Relaxed structures from a DFT study of CH3CH2CH2CH3 adsorbed on W(110)

They can include metastable forms and reference structures, such as a clean host or a free molecule. Learned potentials proposed many of the starting structures, and made any amorphous part.

A slab (C4H10W64), relaxed in rev-vdW-DF2 with the first 32 atoms held:
78
Lattice="10.9878 0 0 -3.6626 10.3594 0 0 0 25" pbc="T T F"
W 0 0 6
W 2.747 0 6
W 5.494 0 6
W 8.241 0 6
W -0.916 2.59 6
W 1.831 2.59 6
W 4.578 2.59 6
W 7.325 2.59 6
W -1.831 5.18 6
W 0.916 5.18 6
W 3.663 5.18 6
W 6.41 5.18 6
W -2.747 7.769 6
W 0 7.769 6
W 2.747 7.769 6
W 5.494 7.769 6
W 0.916 1.295 8.243
W 3.663 1.295 8.243
W 6.41 1.295 8.243
W 9.156 1.295 8.243
W 0 3.885 8.243
W 2.747 3.885 8.243
W 5.494 3.885 8.243
W 8.241 3.885 8.243
W -0.916 6.475 8.243
W 1.831 6.475 8.243
W 4.578 6.475 8.243
W 7.325 6.475 8.243
W -1.831 9.064 8.243
W 0.916 9.064 8.243
W 3.663 9.064 8.243
W 6.41 9.064 8.243
W 0.001 0 10.487
W 2.747 0 10.488
W 5.494 0.001 10.49
W 8.24 0 10.49
W -0.916 2.589 10.49
W 1.832 2.59 10.488
W 4.578 2.59 10.487
W 7.326 2.59 10.49
W 0.916 5.18 10.491
W 3.662 5.18 10.488
W 6.41 5.18 10.487
W 9.155 5.179 10.491
W -2.746 7.769 10.488
W 0 7.769 10.491
W 2.748 7.771 10.491
W 5.494 7.769 10.487
W 0.92 1.296 12.655
W 3.658 1.294 12.655
W 6.402 1.299 12.658
W 9.165 1.291 12.658
W 0.006 3.888 12.654
W 2.748 3.884 12.658
W 5.49 3.889 12.651
W 8.24 3.89 12.658
W -0.914 6.476 12.66
W 1.83 6.473 12.66
W 4.579 6.471 12.656
W 7.324 6.479 12.655
W -1.832 9.065 12.658
W 0.911 9.061 12.655
W 3.663 9.059 12.658
W 6.413 9.061 12.651
H 6.55 1.314 15.143
H 9.019 1.287 15.147
H 7.887 3.573 15.321
H 4.02 9.39 15.341
C 7.087 0.994 16.075
C 8.479 1.616 16.074
H 9.49 3.554 16.104
H 2.414 9.416 16.119
C 8.475 3.134 16.154
C 3.429 9.835 16.168
H 9.078 1.19 16.898
H 6.486 1.427 16.894
H 8.001 3.482 17.086
H 3.899 9.496 17.105

A slab (C4H10W64), relaxed in rev-vdW-DF2 with the first 32 atoms held:
78
Lattice="10.9878 0 0 -3.6626 10.3594 0 0 0 25" pbc="T T F"
W 0 0 6
W 2.747 0 6
W 5.494 0 6
W 8.241 0 6
W -0.916 2.59 6
W 1.831 2.59 6
W 4.578 2.59 6
W 7.325 2.59 6
W -1.831 5.18 6
W 0.916 5.18 6
W 3.663 5.18 6
W 6.41 5.18 6
W -2.747 7.769 6
W 0 7.769 6
W 2.747 7.769 6
W 5.494 7.769 6
W 0.916 1.295 8.243
W 3.663 1.295 8.243
W 6.41 1.295 8.243
W 9.156 1.295 8.243
W 0 3.885 8.243
W 2.747 3.885 8.243
W 5.494 3.885 8.243
W 8.241 3.885 8.243
W -0.916 6.475 8.243
W 1.831 6.475 8.243
W 4.578 6.475 8.243
W 7.325 6.475 8.243
W -1.831 9.064 8.243
W 0.916 9.064 8.243
W 3.663 9.064 8.243
W 6.41 9.064 8.243
W 0.001 0 10.488
W 2.747 0 10.491
W 5.495 0.001 10.491
W 8.241 -0.001 10.487
W -0.915 2.59 10.487
W 1.831 2.59 10.488
W 4.579 2.591 10.49
W 7.325 2.59 10.49
W -1.831 5.178 10.49
W 0.916 5.18 10.488
W 3.662 5.18 10.487
W 6.41 5.18 10.49
W 0 7.77 10.491
W 2.746 7.77 10.488
W 5.494 7.77 10.487
W 8.24 7.769 10.491
W 0.915 1.295 12.658
W 3.658 1.292 12.655
W 6.41 1.289 12.658
W 9.161 1.291 12.651
W 0.005 3.886 12.655
W 2.743 3.884 12.655
W 5.486 3.889 12.658
W 8.249 3.881 12.658
W -0.91 6.478 12.654
W 1.832 6.474 12.658
W 4.574 6.479 12.651
W 7.325 6.48 12.658
W -1.83 9.066 12.66
W 0.914 9.063 12.66
W 3.664 9.061 12.656
W 6.409 9.068 12.655
H 5.635 3.902 15.15
H 8.104 3.879 15.145
H 6.771 1.619 15.34
H 6.968 6.162 15.327
H 5.168 1.642 16.123
C 6.176 3.581 16.079
C 7.566 4.205 16.075
H 8.574 6.145 16.105
C 6.183 2.063 16.17
C 7.56 5.723 16.157
H 8.169 3.779 16.897
H 5.576 4.011 16.901
H 6.657 1.723 17.104
H 7.088 6.069 17.091

A slab (C4H10W64), relaxed in rev-vdW-DF2 with the first 32 atoms held:
78
Lattice="10.9878 0 0 -3.6626 10.3594 0 0 0 25" pbc="T T F"
W 0 0 6
W 2.747 0 6
W 5.494 0 6
W 8.241 0 6
W -0.916 2.59 6
W 1.831 2.59 6
W 4.578 2.59 6
W 7.325 2.59 6
W -1.831 5.18 6
W 0.916 5.18 6
W 3.663 5.18 6
W 6.41 5.18 6
W -2.747 7.769 6
W 0 7.769 6
W 2.747 7.769 6
W 5.494 7.769 6
W 0.916 1.295 8.243
W 3.663 1.295 8.243
W 6.41 1.295 8.243
W 9.156 1.295 8.243
W 0 3.885 8.243
W 2.747 3.885 8.243
W 5.494 3.885 8.243
W 8.241 3.885 8.243
W -0.916 6.475 8.243
W 1.831 6.475 8.243
W 4.578 6.475 8.243
W 7.325 6.475 8.243
W -1.831 9.064 8.243
W 0.916 9.064 8.243
W 3.663 9.064 8.243
W 6.41 9.064 8.243
W 0 -0.001 10.489
W 2.747 0 10.491
W 5.494 0.001 10.49
W 8.241 0 10.487
W -0.915 2.589 10.487
W 1.832 2.59 10.489
W 4.579 2.591 10.491
W 7.326 2.591 10.489
W -1.832 5.179 10.49
W 0.916 5.18 10.487
W 3.663 5.181 10.489
W 6.41 5.18 10.489
W -2.747 7.769 10.49
W -0.001 7.769 10.49
W 2.746 7.77 10.487
W 5.494 7.769 10.488
W 0.916 1.296 12.659
W 3.662 1.294 12.661
W 6.408 1.291 12.654
W 9.157 1.29 12.653
W 0.005 3.886 12.653
W 2.744 3.883 12.657
W 5.489 3.881 12.654
W 8.248 3.88 12.661
W -0.911 6.478 12.655
W 1.828 6.474 12.655
W 4.571 6.477 12.656
W 7.328 6.478 12.659
W -1.83 9.067 12.659
W 0.916 9.065 12.66
W 3.662 9.068 12.654
W 6.41 9.069 12.652
H 8.361 4.066 15.203
H 7.091 6.289 15.185
H 5.824 4.138 15.345
H 4.561 6.369 15.367
H 7.716 2.689 16.134
C 7.811 3.784 16.13
C 6.567 6.004 16.134
H 5.316 7.798 16.116
C 6.463 4.485 16.191
C 5.22 6.705 16.196
H 7.231 6.367 16.938
H 8.464 4.084 16.965
H 5.919 4.186 17.105
H 4.689 6.468 17.131

A slab (C4H10W64), relaxed in rev-vdW-DF2 with the first 32 atoms held:
78
Lattice="10.9878 0 0 -3.6626 10.3594 0 0 0 25" pbc="T T F"
W 0 0 6
W 2.747 0 6
W 5.494 0 6
W 8.241 0 6
W -0.916 2.59 6
W 1.831 2.59 6
W 4.578 2.59 6
W 7.325 2.59 6
W -1.831 5.18 6
W 0.916 5.18 6
W 3.663 5.18 6
W 6.41 5.18 6
W -2.747 7.769 6
W 0 7.769 6
W 2.747 7.769 6
W 5.494 7.769 6
W 0.916 1.295 8.243
W 3.663 1.295 8.243
W 6.41 1.295 8.243
W 9.156 1.295 8.243
W 0 3.885 8.243
W 2.747 3.885 8.243
W 5.494 3.885 8.243
W 8.241 3.885 8.243
W -0.916 6.475 8.243
W 1.831 6.475 8.243
W 4.578 6.475 8.243
W 7.325 6.475 8.243
W -1.831 9.064 8.243
W 0.916 9.064 8.243
W 3.663 9.064 8.243
W 6.41 9.064 8.243
W -0.001 0.001 10.489
W 2.746 0 10.487
W 5.493 0 10.487
W 8.241 0.001 10.489
W -0.916 2.589 10.49
W 1.831 2.589 10.49
W 4.578 2.591 10.488
W 7.326 2.59 10.488
W -1.832 5.18 10.488
W 0.915 5.179 10.491
W 3.662 5.179 10.491
W 6.409 5.18 10.489
W -2.746 7.769 10.487
W 0.001 7.769 10.489
W 2.748 7.771 10.492
W 5.495 7.77 10.49
W 6.401 1.295 12.649
W 0.92 1.295 12.662
W 3.666 1.295 12.653
W 9.149 1.296 12.667
W 0.002 3.892 12.652
W 2.75 3.888 12.658
W 5.494 3.885 12.658
W 8.241 3.891 12.652
W -0.916 6.475 12.659
W 1.831 6.475 12.661
W 4.579 6.473 12.661
W 7.326 6.473 12.659
W -1.83 9.058 12.65
W 0.914 9.065 12.657
W 3.661 9.061 12.655
W 6.411 9.055 12.651
H 9.103 1.266 15.021
H 0.69 1.352 15.165
H 6.688 9.571 15.601
H 4.085 9.582 15.723
H 6.913 0.75 16.091
C 9.091 0.893 16.085
C 0.644 0.864 16.166
C 7.795 0.139 16.335
C 10.347 0.062 16.314
H 1.544 0.239 16.264
H 9.128 1.82 16.684
H 0.702 1.683 16.9
H 6.642 9.968 17.32
H 4.057 10.196 17.392
